Relaxed point defects in InGa6Se10 (R32)

Each is one defect in a periodic cell, named by the atoms that it adds and removes. Nearby atoms may have rearranged, and its site needn't be the most stable one. Unless it was free, the lattice is the bulk crystal's, which may come from another functional.

One Se vacancy (Ga24In4Se39, charge -1, atomic moments summing to 0.6 μB), relaxed in r2SCAN+rVV10:
67
Lattice="-6.6767 -11.5644 0 -13.3534 0 0 0 -7.7096 -11.3796" pbc="T T T"
Se -2.813 -12.431 -11.268
Se -10.681 -17.64 -10.431
Se -16.701 -16.563 -10.381
Ga -15.382 -14.466 -10.357
Se -12.674 -11.895 -10.392
Ga -11.519 -14.082 -10.337
Ga -13.209 -17.503 -10.12
Ga -10.607 -10.626 -9.973
In -13.434 -7.725 -10.031
Ga -5.496 -15.423 -9.928
Ga -4.017 -8.461 -9.891
Se -11.071 -8.412 -9.092
Se -7.215 -16.905 -9.039
Se -1.899 -9.328 -9.029
Se -5.419 -13.576 -8.472
Se -9.036 -11.637 -8.54
Se -5.758 -9.154 -8.448
Se -11.1 -14.813 -8.039
Se -14.903 -14.15 -7.971
In -13.321 -16.347 -7.503
Ga -17.126 -14.556 -7.112
Ga -10.667 -12.607 -7.133
Ga -5.646 -7.324 -6.938
Ga -11.483 -9.085 -6.772
Se -12.675 -11.227 -6.709
Ga -15.46 -8.629 -6.699
Ga -13.082 -5.466 -6.735
Se -10.63 -5.423 -6.66
Se -3.286 -6.513 -6.567
Se -9.389 -8.658 -5.767
Se -13.324 -7.739 -5.821
Se -16.13 -10.643 -5.686
Se -1.091 -3.856 -5.683
Se -6.643 -11.545 -5.581
Se -17.284 -13.943 -4.712
Ga -6.375 -13.819 -4.665
Se -10.051 -12.726 -4.73
Ga -8.756 -10.649 -4.668
In -6.646 -3.983 -4.686
Ga -4.824 -10.193 -4.612
Se -5.933 -8.029 -4.545
Ga -12.231 -11.616 -4.295
Ga -10.543 -4.82 -4.257
Ga -3.854 -6.727 -4.181
Se -13.862 -13.173 -3.448
Se -8.409 -5.516 -3.374
Se -4.359 -4.515 -3.364
Se -12.202 -9.718 -2.913
Se -15.619 -7.719 -2.769
Se -12.198 -5.713 -2.844
Se -8.464 -9.894 -2.355
Se -0.55 -2.36 -2.366
Se -17.716 -10.88 -2.294
In -6.715 -11.566 -1.359
Ga -10.609 -10.587 -1.412
Ga -17.267 -8.67 -1.39
Ga -12.22 -3.839 -1.419
Ga -8.735 -4.759 -1.077
Ga -6.488 -1.524 -1.074
Ga -4.838 -5.136 -1.042
Se -10.059 -2.693 -0.997
Se -5.957 -7.329 -0.945
Se -4.033 -1.444 -0.906
Se -6.689 -3.802 -0.097
Se -14.489 -11.43 -0.01
Se -13.341 -7.612 -0.03
Se -9.44 -6.744 -0.027

One Se vacancy (Ga24In4Se39, charge -3, atomic moments summing to 0.6 μB), loosely relaxed in r2SCAN+rVV10:
67
Lattice="-6.6767 -11.5644 0 -13.3534 0 0 0 -7.7096 -11.3796" pbc="T T T"
Se -9.445 -14.442 -11.319
Se -2.851 -12.388 -11.295
Se -10.727 -17.65 -10.417
Se -16.685 -16.506 -10.359
Se -12.665 -11.872 -10.402
Ga -15.366 -14.387 -10.347
Ga -11.551 -14.111 -10.257
Ga -13.314 -17.473 -10.089
Ga -10.595 -10.625 -9.97
In -13.417 -7.719 -10.015
Ga -5.497 -15.393 -9.942
Ga -4.036 -8.472 -9.881
Se -11.037 -8.4 -9.095
Se -7.2 -16.896 -9.047
Se -1.878 -9.315 -9.029
Se -5.498 -13.553 -8.477
Se -9.04 -11.631 -8.518
Se -5.667 -9.304 -8.431
Se -11.317 -14.807 -7.96
Se -14.945 -13.979 -8.001
In -7.269 -5.166 -7.502
Ga -17.118 -14.459 -7.162
Ga -10.671 -12.664 -7.146
Ga -5.752 -7.348 -6.958
Ga -11.438 -9.069 -6.763
Se -12.641 -11.192 -6.7
Ga -15.439 -8.626 -6.689
Ga -13.05 -5.438 -6.732
Se -10.567 -5.374 -6.703
Se -3.276 -6.551 -6.571
Se -9.328 -8.651 -5.782
Se -13.278 -7.731 -5.832
Se -16.061 -10.652 -5.651
Se -1.097 -3.847 -5.676
Se -6.594 -11.547 -5.548
In -6.671 -3.928 -4.879
Se -17.276 -13.937 -4.725
Ga -6.364 -13.829 -4.665
Se -10.027 -12.716 -4.73
Ga -8.723 -10.651 -4.675
Ga -4.751 -10.212 -4.558
Se -5.886 -8.11 -4.468
Ga -12.214 -11.6 -4.286
Ga -10.477 -4.822 -4.281
Ga -3.855 -6.75 -4.21
Se -13.824 -13.156 -3.442
Se -8.379 -5.504 -3.356
Se -4.389 -4.546 -3.417
Se -12.14 -9.686 -2.921
Se -12.163 -5.702 -2.879
Se -15.604 -7.703 -2.767
Se -0.517 -2.355 -2.356
Se -8.446 -9.916 -2.349
Se -17.647 -10.908 -2.232
Ga -10.6 -10.591 -1.379
Ga -17.234 -8.662 -1.377
Ga -12.187 -3.852 -1.421
In -6.677 -11.56 -1.346
Ga -4.843 -5.129 -1.106
Ga -8.732 -4.79 -1.074
Ga -6.486 -1.521 -1.083
Se -5.946 -7.344 -0.963
Se -10.039 -2.706 -0.993
Se -4.022 -1.446 -0.91
Se -14.494 -11.44 -0.059
Se -13.354 -7.555 -0.061
Se -6.685 -3.815 -0.114

One interstitial In atom (Ga24In5Se40, charge +3), relaxed in r2SCAN+rVV10:
69
Lattice="-6.6767 -11.5644 0 -13.3534 0 0 0 -7.7096 -11.3796" pbc="T T T"
Se -16.109 -12.503 -11.377
Se -13.291 -15.463 -11.288
Se -9.283 -14.423 -11.04
Se -16.632 -16.648 -10.486
Se -10.68 -17.831 -10.365
Ga -15.395 -14.522 -10.399
Se -12.671 -11.949 -10.376
Ga -13.119 -17.762 -10.339
Ga -5.421 -15.589 -10.164
Ga -11.578 -14.122 -10.234
In -13.381 -7.923 -10.127
Ga -10.626 -10.653 -9.968
Ga -3.933 -8.717 -9.975
Se -7.162 -16.988 -9.18
Se -15.161 -9.478 -9.065
Se -11.039 -8.458 -9.042
Se -5.439 -13.58 -8.802
Se -5.57 -9.642 -8.557
In -8.101 -14.034 -8.533
Se -9.033 -11.495 -8.285
Se -15.156 -13.782 -8.056
Se -7.312 -6.301 -8.062
Se -11.134 -14.689 -7.901
Ga -17.259 -14.532 -7.13
Ga -5.596 -7.762 -7.141
In -13.535 -15.557 -6.977
Ga -10.788 -12.479 -6.93
Ga -13.115 -5.533 -6.851
Ga -15.509 -8.68 -6.785
Se -3.432 -6.601 -6.759
Ga -11.564 -9.033 -6.697
Se -10.689 -5.386 -6.707
Se -12.784 -11.169 -6.615
Se -7.838 -15.253 -6.041
Se -13.436 -7.688 -5.809
Se -16.15 -10.678 -5.723
Se -9.448 -8.636 -5.742
Se -6.762 -11.532 -5.571
Se -17.396 -13.936 -4.758
Ga -6.473 -13.75 -4.652
Ga -4.842 -10.231 -4.663
Se -6.005 -8.079 -4.717
Se -10.142 -12.683 -4.595
Ga -8.847 -10.588 -4.57
Ga -3.924 -6.797 -4.34
Ga -10.615 -4.82 -4.274
In -6.71 -3.913 -4.279
Ga -12.347 -11.567 -4.189
Se -4.316 -4.565 -3.451
Se -14.004 -13.117 -3.336
Se -8.506 -5.607 -3.314
Se -15.625 -7.731 -2.935
Se -12.248 -5.757 -2.86
Se -12.241 -9.69 -2.801
Se -17.707 -10.96 -2.378
Se -0.605 -2.435 -2.387
Se -8.479 -9.855 -2.28
Ga -17.195 -8.748 -1.532
In -6.711 -11.59 -1.443
Ga -10.603 -10.652 -1.401
Ga -12.23 -3.884 -1.431
Ga -4.754 -5.248 -1.156
Se -5.918 -7.417 -1.121
Ga -6.441 -1.605 -1.057
Ga -8.676 -4.776 -1.049
Se -10.048 -2.76 -0.963
Se -3.997 -1.529 -1.014
Se -6.607 -3.911 -0.143
Se -7.851 -0.048 -0.011

One interstitial In atom (Ga24In5Se40, charge -1), relaxed in r2SCAN+rVV10:
69
Lattice="-6.6767 -11.5644 0 -13.3534 0 0 0 -7.7096 -11.3796" pbc="T T T"
Se -13.389 -15.463 -11.268
Se -7.84 -7.808 -11.183
Se -12.718 -11.881 -10.552
Ga -11.603 -13.983 -10.489
Se -10.658 -17.756 -10.351
Se -16.662 -16.531 -10.375
Ga -13.108 -17.708 -10.291
Ga -15.404 -14.415 -10.331
Ga -10.122 -10.913 -10.082
In -13.173 -7.852 -10.054
Ga -5.47 -15.454 -10.008
Ga -3.866 -8.625 -9.916
Se -7.156 -16.974 -9.166
Se -10.89 -8.527 -9.068
In -8.181 -13.59 -9.03
Se -15.085 -9.358 -9.026
Se -5.261 -13.484 -8.688
Se -5.444 -9.568 -8.438
Se -10.98 -14.566 -8.14
Se -15.01 -13.677 -8.039
Se -7.195 -6.185 -7.953
Se -8.922 -11.184 -7.536
In -13.265 -15.36 -7.072
Ga -17.124 -14.443 -7.113
Ga -5.499 -7.675 -7.043
Ga -10.73 -12.495 -6.862
Ga -11.438 -8.99 -6.78
Ga -13.077 -5.387 -6.836
Se -10.625 -5.318 -6.8
Ga -15.396 -8.574 -6.737
Se -3.362 -6.498 -6.654
Se -12.725 -11.118 -6.556
Se -7.743 -15.185 -5.984
Se -13.331 -7.611 -5.861
Se -15.997 -10.539 -5.586
Se -6.478 -11.486 -5.452
Se -9.71 -8.472 -5.269
Ga -8.798 -10.661 -4.948
Se -17.26 -13.923 -4.743
Ga -6.358 -13.781 -4.659
Se -5.926 -8.039 -4.633
Se -10.173 -12.719 -4.471
Ga -4.69 -10.172 -4.49
Ga -10.541 -4.813 -4.37
In -6.651 -3.751 -4.365
Ga -12.271 -11.475 -4.154
Ga -3.896 -6.702 -4.242
Se -8.378 -5.537 -3.514
Se -4.346 -4.493 -3.36
Se -13.961 -13.016 -3.3
Se -12.307 -5.656 -3.075
Se -15.619 -7.64 -2.825
Se -12.306 -9.698 -2.629
Se -8.429 -9.963 -2.389
Se -0.601 -2.365 -2.425
Se -17.635 -10.853 -2.2
Ga -12.231 -3.845 -1.538
Se -10.132 -2.652 -1.468
In -6.697 -11.593 -1.374
Ga -10.518 -10.611 -1.4
Ga -17.21 -8.618 -1.397
Ga -8.876 -4.686 -1.267
Ga -4.852 -5.163 -1.051
Se -5.954 -7.36 -1.017
Ga -6.461 -1.574 -0.998
Se -4.015 -1.507 -0.923
Se -9.687 -6.77 -0.418
Se -6.793 -3.888 -0.154
Se -2.743 -4.744 -0.067

One interstitial In atom (Ga24In5Se40, charge -3), loosely relaxed in r2SCAN+rVV10:
69
Lattice="-6.6767 -11.5644 0 -13.3534 0 0 0 -7.7096 -11.3796" pbc="T T T"
Se -13.129 -15.458 -11.253
Se -9.275 -14.465 -11.255
Se -16.763 -16.317 -10.551
Ga -15.251 -14.469 -10.584
Se -10.655 -17.807 -10.423
Ga -13.116 -17.71 -10.348
Ga -5.899 -14.802 -10.292
Ga -11.348 -14.099 -10.221
Se -12.511 -11.984 -10.1
Ga -3.889 -8.644 -10.055
In -13.275 -7.616 -10.058
Ga -10.496 -10.64 -9.986
Se -15.098 -9.379 -9.171
Se -7.19 -16.897 -9.06
In -3.993 -11.818 -9.043
Se -10.976 -8.423 -9.047
Se -5.725 -9.41 -8.755
Se -8.915 -11.532 -8.448
Se -15.139 -13.823 -8.125
Se -7.273 -6.167 -8.061
Se -10.942 -14.786 -7.898
Se -5.728 -13.71 -7.751
Ga -10.547 -12.526 -7.079
Ga -5.587 -7.68 -7.136
In -13.34 -15.413 -7.005
Ga -17.118 -14.659 -6.95
Ga -15.465 -8.657 -6.852
Ga -11.51 -9.093 -6.773
Se -3.398 -6.593 -6.79
Ga -13.139 -5.492 -6.803
Se -12.645 -11.271 -6.678
Se -10.669 -5.491 -6.553
Se -16.371 -10.703 -6.034
Se -13.398 -7.808 -5.863
Se -9.515 -8.635 -5.602
Se -6.754 -11.458 -5.535
Se -1.101 -4.122 -5.402
Ga -6.337 -13.843 -4.958
Se -6.015 -8.021 -4.771
Se -10.049 -12.729 -4.661
Ga -4.868 -10.188 -4.624
Se -17.248 -14.007 -4.549
Ga -8.811 -10.615 -4.527
Ga -12.222 -11.632 -4.268
Ga -3.938 -6.697 -4.311
In -6.659 -3.946 -4.286
Ga -10.633 -4.856 -4.132
Se -13.934 -13.104 -3.404
Se -4.338 -4.553 -3.352
Se -8.471 -5.564 -3.306
Se -15.661 -7.88 -3.102
Se -12.199 -9.748 -2.866
Se -12.158 -5.932 -2.734
Se -0.548 -2.286 -2.556
Se -17.595 -10.92 -2.412
Se -8.437 -9.957 -2.227
Se -6.081 -7.591 -1.677
Ga -17.321 -8.608 -1.547
In -6.543 -11.661 -1.383
Ga -10.584 -10.706 -1.445
Ga -13.055 -4.248 -1.297
Ga -8.867 -4.721 -1.027
Se -10.224 -2.754 -0.983
Ga -6.561 -1.63 -1.046
Se -4.066 -1.573 -1.035
Ga -4.763 -5.435 -0.74
Se -15.361 -4.852 -0.604
Se -14.549 -11.457 -0.122
Se -6.814 -3.831 -0.125

One interstitial In atom (Ga24In5Se40, charge -2, atomic moments summing to 0.7 μB), loosely relaxed in r2SCAN+rVV10:
69
Lattice="-6.6767 -11.5644 0 -13.3534 0 0 0 -7.7096 -11.3796" pbc="T T T"
Se -13.161 -15.455 -11.276
Se -9.317 -14.462 -11.297
Se -16.73 -16.442 -10.529
Ga -15.246 -14.549 -10.471
Se -10.629 -17.765 -10.448
Ga -13.084 -17.707 -10.346
Ga -5.488 -14.927 -10.259
Ga -11.385 -14.053 -10.281
Se -12.543 -11.922 -10.217
Ga -3.889 -8.597 -10.065
Ga -10.497 -10.584 -10.049
In -13.249 -7.505 -10.033
Se -15.071 -9.276 -9.195
Se -7.09 -16.738 -9.09
Se -10.973 -8.389 -9.053
In -3.828 -11.703 -8.982
Se -5.694 -9.393 -8.733
Se -8.953 -11.521 -8.494
Se -15.138 -13.842 -8.066
Se -7.268 -6.159 -8.059
Se -10.965 -14.755 -7.968
Se -5.666 -13.696 -8.032
Ga -10.578 -12.511 -7.122
Ga -5.588 -7.658 -7.125
In -13.3 -15.426 -6.991
Ga -17.18 -14.626 -6.943
Ga -15.449 -8.617 -6.861
Ga -11.509 -9.086 -6.789
Se -3.403 -6.559 -6.756
Ga -13.107 -5.431 -6.799
Se -12.67 -11.25 -6.709
Se -10.656 -5.455 -6.526
Se -16.327 -10.679 -6.031
Se -13.383 -7.753 -5.889
Se -6.735 -11.592 -5.563
Se -9.486 -8.673 -5.644
Se -1.122 -4.029 -5.474
Se -6.018 -8.065 -4.761
Se -10.088 -12.763 -4.71
Ga -4.886 -10.237 -4.672
Ga -6.43 -13.869 -4.626
Ga -8.809 -10.678 -4.598
Se -17.33 -13.973 -4.549
Ga -12.244 -11.632 -4.295
Ga -3.937 -6.74 -4.3
In -6.663 -3.942 -4.273
Ga -10.642 -4.821 -4.097
Se -13.948 -13.106 -3.4
Se -8.48 -5.554 -3.3
Se -4.39 -4.635 -3.247
Se -15.65 -7.895 -3.08
Se -12.214 -9.747 -2.889
Se -12.214 -5.912 -2.748
Se -17.586 -10.977 -2.456
Se -0.665 -2.28 -2.371
Se -8.452 -9.987 -2.303
Ga -17.306 -8.691 -1.569
Se -6.115 -7.723 -1.58
Ga -10.595 -10.698 -1.47
In -6.532 -11.581 -1.352
Ga -13.291 -4.375 -1.286
Ga -8.83 -4.71 -1.005
Se -10.043 -2.665 -0.994
Ga -6.555 -1.645 -1.044
Se -4.069 -1.553 -1.037
Ga -4.897 -5.557 -0.772
Se -15.57 -4.948 -0.486
Se -14.526 -11.483 -0.072
Se -6.722 -3.874 -0.108

One interstitial Ga atom (Ga25In4Se40, charge +3), relaxed in r2SCAN+rVV10:
69
Lattice="-6.6767 -11.5644 0 -13.3534 0 0 0 -7.7096 -11.3796" pbc="T T T"
Se -14.604 -19.221 -11.31
Se -9.468 -14.598 -11.326
Se -13.44 -15.337 -11.232
Se -3.116 -12.425 -11.054
Se -10.725 -17.71 -10.446
Se -12.637 -11.908 -10.375
Ga -13.199 -17.612 -10.309
Se -16.785 -16.562 -10.314
Ga -11.521 -14.075 -10.285
Ga -15.473 -14.52 -10.167
Ga -3.908 -8.566 -10.152
In -13.353 -7.747 -10.076
Ga -5.65 -15.565 -10.002
Ga -10.555 -10.612 -9.995
Ga -5.104 -11.856 -9.64
Se -1.852 -9.4 -9.17
Se -10.984 -8.387 -9.129
Se -7.302 -16.999 -9.01
Se -5.697 -9.541 -8.835
Se -8.935 -11.568 -8.568
Se -5.792 -13.753 -8.33
Se -11.037 -14.795 -8.006
Se -7.228 -6.329 -7.984
Se -15.134 -13.769 -7.898
Ga -10.538 -12.574 -7.175
In -13.327 -15.517 -6.957
Ga -17.221 -14.536 -6.974
Ga -5.507 -7.789 -7.044
Se -12.605 -11.223 -6.87
Ga -11.456 -9.061 -6.841
Ga -15.425 -8.734 -6.814
Se -3.367 -6.659 -6.712
Ga -13.128 -5.537 -6.689
Se -10.67 -5.397 -6.649
Se -16.196 -10.748 -5.867
Se -13.358 -7.823 -5.845
Se -1.169 -3.897 -5.725
Se -6.656 -11.636 -5.558
Se -9.526 -8.619 -5.573
Se -10.048 -12.74 -4.751
Ga -8.743 -10.661 -4.703
Se -5.947 -8.155 -4.671
Se -17.382 -13.972 -4.617
Ga -6.488 -13.914 -4.575
Ga -4.791 -10.326 -4.61
Ga -12.225 -11.651 -4.514
Ga -3.864 -6.852 -4.288
In -6.65 -3.9 -4.25
Ga -10.543 -4.868 -4.209
Se -14.006 -13.009 -3.586
Se -4.243 -4.599 -3.409
Se -8.397 -5.582 -3.286
Se -12.302 -9.922 -2.787
Se -12.202 -5.78 -2.823
Se -15.627 -7.681 -2.75
Se -8.322 -9.857 -2.407
Se -17.618 -10.955 -2.31
Se -0.588 -2.43 -2.278
Ga -13.077 -12.027 -1.586
Ga -10.378 -10.564 -1.464
In -6.638 -11.614 -1.39
Ga -17.238 -8.74 -1.398
Ga -12.181 -3.888 -1.415
Ga -4.92 -5.291 -1.223
Se -4.116 -1.419 -1.141
Se -5.998 -7.462 -1.025
Ga -8.777 -4.901 -0.952
Se -9.991 -2.781 -1.011
Se -6.596 -3.832 -0.254

One interstitial Ga atom (Ga25In4Se40, charge -1), relaxed in r2SCAN+rVV10:
69
Lattice="-6.6767 -11.5644 0 -13.3534 0 0 0 -7.7096 -11.3796" pbc="T T T"
Se -7.862 -7.741 -11.29
Se -13.342 -15.399 -11.23
Se -16.695 -16.548 -10.433
Ga -15.437 -14.43 -10.379
Se -12.504 -11.804 -10.433
Se -10.687 -17.77 -10.335
Ga -13.142 -17.681 -10.303
Ga -11.548 -13.971 -10.304
Ga -9.875 -10.699 -10.167
Ga -5.532 -15.513 -10.075
In -13.136 -7.931 -9.987
Ga -3.885 -8.65 -9.917
Se -7.178 -17.06 -9.165
Se -15.109 -9.42 -9.036
Se -10.848 -8.476 -8.971
Se -5.489 -13.541 -8.754
Ga -8.245 -14.189 -8.534
Se -5.526 -9.584 -8.504
Se -15.188 -13.68 -8.076
Se -11.124 -14.714 -7.972
Se -7.276 -6.22 -7.99
Se -8.852 -11.627 -7.927
Ga -17.32 -14.461 -7.163
Ga -5.565 -7.7 -7.095
In -13.495 -15.373 -7.047
Ga -10.677 -12.563 -6.887
Ga -13.11 -5.49 -6.82
Se -10.682 -5.352 -6.78
Ga -11.453 -9.063 -6.745
Ga -15.442 -8.66 -6.742
Se -3.392 -6.575 -6.698
Se -12.686 -11.201 -6.582
Se -7.789 -15.363 -5.811
Se -13.363 -7.713 -5.829
Se -16.111 -10.643 -5.661
Se -6.66 -11.559 -5.483
Se -9.518 -8.629 -5.463
Se -17.34 -13.948 -4.778
Se -5.983 -8.07 -4.687
Ga -6.418 -13.834 -4.608
Ga -8.785 -10.679 -4.555
Ga -4.808 -10.231 -4.579
Se -10.141 -12.73 -4.459
In -6.785 -3.841 -4.35
Ga -3.934 -6.749 -4.289
Ga -10.6 -4.83 -4.324
Ga -12.274 -11.535 -4.166
Se -8.474 -5.601 -3.421
Se -4.417 -4.535 -3.434
Se -13.966 -13.044 -3.312
Se -15.65 -7.691 -2.885
Se -12.284 -5.739 -2.95
Se -12.244 -9.687 -2.719
Se -0.625 -2.433 -2.361
Se -17.693 -10.873 -2.281
Se -8.411 -9.954 -2.215
Se -10.155 -2.637 -1.7
Ga -17.251 -8.644 -1.457
Ga -12.195 -3.876 -1.473
Ga -10.573 -10.631 -1.36
In -6.655 -11.692 -1.302
Ga -8.901 -4.612 -1.186
Se -5.982 -7.369 -1.077
Ga -4.874 -5.16 -1.095
Ga -6.48 -1.585 -1.004
Se -4.027 -1.507 -0.937
Se -2.751 -4.762 -0.123
Se -6.774 -3.865 -0.147
Se -9.476 -6.623 -0.028

One interstitial Ga atom (Ga25In4Se40, charge -3), loosely relaxed in r2SCAN+rVV10:
69
Lattice="-6.6767 -11.5644 0 -13.3534 0 0 0 -7.7096 -11.3796" pbc="T T T"
Se -13.508 -15.455 -11.3
Se -17.067 -16.383 -10.432
Ga -11.623 -14.154 -10.389
Se -12.646 -11.916 -10.425
Se -10.736 -17.809 -10.341
Ga -13.181 -17.705 -10.344
Ga -15.62 -14.493 -10.345
Ga -6.17 -14.941 -10.199
Ga -10.558 -10.619 -10.077
Ga -3.902 -8.693 -9.906
In -13.345 -7.751 -9.93
Se -15.114 -9.488 -9.036
Se -10.991 -8.449 -9.045
Se -7.326 -17.07 -8.892
Se -8.75 -11.319 -8.887
Ga -8.19 -14.061 -8.669
Se -5.544 -9.631 -8.535
Se -11.08 -14.859 -8.184
Se -5.438 -13.289 -8.211
Se -15.17 -13.736 -8.058
Se -7.313 -6.261 -8.046
In -13.376 -15.41 -7.174
Ga -5.562 -7.73 -7.177
Ga -17.254 -14.465 -7.02
Ga -9.789 -12.812 -6.856
Se -12.324 -11.419 -6.653
Ga -11.417 -9.217 -6.75
Ga -15.406 -8.72 -6.736
Se -3.358 -6.647 -6.748
Ga -13.111 -5.58 -6.696
Se -10.66 -5.357 -6.666
Se -13.296 -7.871 -5.785
Se -16.109 -10.693 -5.652
Se -9.412 -8.668 -5.621
Se -1.086 -3.958 -5.569
Se -6.75 -11.543 -5.489
Se -5.985 -8.061 -4.798
Se -17.32 -13.959 -4.581
Ga -6.414 -13.825 -4.637
Ga -4.838 -10.236 -4.647
In -6.677 -3.83 -4.462
Ga -8.765 -10.586 -4.385
Ga -3.928 -6.769 -4.328
Ga -10.578 -4.838 -4.26
Ga -12.116 -11.567 -4.234
Se -9.98 -12.61 -4.014
Se -4.25 -4.453 -3.626
Se -13.868 -13.063 -3.381
Se -8.414 -5.526 -3.411
Se -15.636 -7.73 -2.937
Se -12.221 -9.701 -2.769
Se -12.21 -5.77 -2.843
Se -17.724 -10.836 -2.319
Se -0.564 -2.345 -2.316
Se -8.401 -9.768 -2.094
Se -5.923 -7.236 -1.678
Ga -17.309 -8.566 -1.476
Ga -12.243 -3.87 -1.454
Ga -10.564 -10.653 -1.388
In -6.655 -11.562 -1.258
Ga -4.768 -5.176 -1.333
Ga -8.743 -4.758 -1.101
Se -10.086 -2.713 -1.138
Ga -6.428 -1.602 -1.061
Se -3.974 -1.512 -0.907
Se -6.606 -3.909 -0.235
Se -9.522 -6.764 -0.111
Se -2.775 -4.78 -0.112
Se -7.857 -0.036 -0.036

One interstitial Ga atom (Ga25In4Se40, charge -2, atomic moments summing to 0.6 μB), loosely relaxed in r2SCAN+rVV10:
69
Lattice="-6.6767 -11.5644 0 -13.3534 0 0 0 -7.7096 -11.3796" pbc="T T T"
Se -7.857 -7.724 -11.377
Se -13.459 -15.45 -11.288
Se -12.648 -11.905 -10.453
Se -16.944 -16.452 -10.388
Ga -11.596 -14.122 -10.367
Se -10.719 -17.806 -10.328
Ga -13.159 -17.7 -10.307
Ga -15.543 -14.48 -10.335
Ga -5.886 -15.205 -10.068
Ga -10.589 -10.564 -10.139
In -13.406 -7.808 -9.962
Ga -3.938 -8.69 -9.886
Se -11.033 -8.415 -9.078
Se -7.313 -17.056 -8.965
Se -15.157 -9.505 -9.012
Se -8.786 -11.265 -8.945
Ga -8.231 -13.981 -8.808
Se -5.57 -9.605 -8.472
Se -5.382 -13.382 -8.443
Se -11.013 -14.819 -8.169
Se -15.122 -13.727 -8.041
Se -7.288 -6.225 -8
In -13.307 -15.381 -7.142
Ga -17.22 -14.466 -7.057
Ga -5.574 -7.71 -7.099
Ga -9.777 -12.703 -6.891
Ga -11.432 -9.209 -6.782
Se -12.35 -11.405 -6.664
Ga -15.413 -8.723 -6.717
Se -3.362 -6.641 -6.698
Ga -13.112 -5.57 -6.718
Se -10.663 -5.352 -6.707
Se -13.298 -7.85 -5.799
Se -9.394 -8.71 -5.689
Se -1.108 -3.903 -5.698
Se -16.108 -10.686 -5.612
Se -6.748 -11.559 -5.512
Se -5.984 -8.06 -4.695
Se -17.347 -13.947 -4.643
Ga -6.443 -13.834 -4.645
Ga -4.853 -10.249 -4.62
Ga -8.807 -10.633 -4.433
In -6.661 -3.804 -4.432
Ga -3.908 -6.783 -4.29
Ga -10.575 -4.831 -4.293
Ga -12.139 -11.565 -4.242
Se -10.021 -12.659 -4.037
Se -4.275 -4.5 -3.539
Se -13.896 -13.046 -3.366
Se -8.411 -5.515 -3.437
Se -15.652 -7.742 -2.863
Se -12.224 -5.767 -2.898
Se -12.221 -9.699 -2.776
Se -17.759 -10.868 -2.287
Se -0.598 -2.383 -2.346
Se -8.422 -9.786 -2.154
Ga -12.249 -3.882 -1.488
Ga -10.572 -10.646 -1.382
Ga -17.313 -8.625 -1.434
Se -5.964 -7.271 -1.352
In -6.721 -11.593 -1.29
Ga -4.781 -5.163 -1.243
Se -10.11 -2.687 -1.203
Ga -8.761 -4.723 -1.141
Ga -6.441 -1.573 -1.054
Se -3.99 -1.508 -0.896
Se -9.53 -6.739 -0.153
Se -6.64 -3.884 -0.222
Se -2.755 -4.776 -0.086

One interstitial Se atom (Ga24In4Se41, charge +2), loosely relaxed in r2SCAN+rVV10:
69
Lattice="-6.6767 -11.5644 0 -13.3534 0 0 0 -7.7096 -11.3796" pbc="T T T"
Se -7.839 -7.783 -11.275
Se -13.332 -15.53 -11.176
Se -12.738 -11.968 -10.461
Ga -15.482 -14.475 -10.383
Se -10.659 -17.853 -10.311
Ga -13.105 -17.765 -10.256
Se -16.756 -16.598 -10.34
Ga -11.529 -14.118 -10.324
Ga -5.625 -15.602 -10.019
Se -3.907 -12.554 -10.046
Ga -10.653 -10.657 -10.015
In -13.447 -7.942 -10.009
Ga -3.948 -8.71 -9.859
Se -7.288 -17.058 -9.111
Se -11.062 -8.439 -9.097
Se -15.209 -9.493 -8.842
Se -9.025 -11.564 -8.576
Se -5.539 -13.639 -8.506
Se -5.51 -9.614 -8.338
Se -10.998 -14.704 -8.009
Se -14.99 -13.754 -8.038
Se -7.275 -6.24 -7.97
Ga -17.042 -14.525 -7.08
Ga -10.621 -12.481 -7.112
In -13.283 -15.466 -7.018
Ga -5.589 -7.674 -7.024
Ga -12.992 -5.467 -6.858
Ga -11.476 -9.054 -6.759
Se -10.55 -5.376 -6.752
Ga -15.43 -8.466 -6.66
Se -12.68 -11.175 -6.643
Se -3.433 -6.435 -6.628
Se -7.389 -14.939 -6.434
Se -13.297 -7.612 -5.795
Se -9.423 -8.613 -5.694
Se -6.631 -11.453 -5.556
Se -15.932 -10.005 -4.906
Se -17.222 -13.885 -4.726
Ga -6.306 -13.724 -4.685
Se -10.021 -12.702 -4.712
Ga -8.792 -10.597 -4.594
Se -6.075 -7.96 -4.596
Ga -4.929 -10.121 -4.481
Ga -4.077 -6.593 -4.273
Ga -10.554 -4.804 -4.329
In -6.778 -3.807 -4.335
Ga -12.187 -11.578 -4.242
Se -8.472 -5.559 -3.39
Se -13.927 -13.012 -3.343
Se -4.439 -4.43 -3.317
Se -12.278 -5.707 -3.019
Se -12.19 -9.73 -2.789
Se -15.739 -7.744 -2.835
Se -0.631 -2.476 -2.505
Se -8.478 -9.921 -2.261
Se -17.83 -10.973 -2.223
Ga -12.269 -3.91 -1.488
In -6.863 -11.736 -1.338
Ga -10.599 -10.687 -1.343
Ga -17.398 -8.802 -1.323
Se -15.626 -5.79 -1.3
Ga -8.859 -4.811 -1.101
Se -6.02 -7.381 -1.003
Ga -4.824 -5.211 -0.967
Se -10.151 -2.731 -1.048
Ga -6.484 -1.621 -1.028
Se -4.019 -1.584 -0.884
Se -6.813 -3.885 -0.175
Se -9.517 -6.826 -0.082
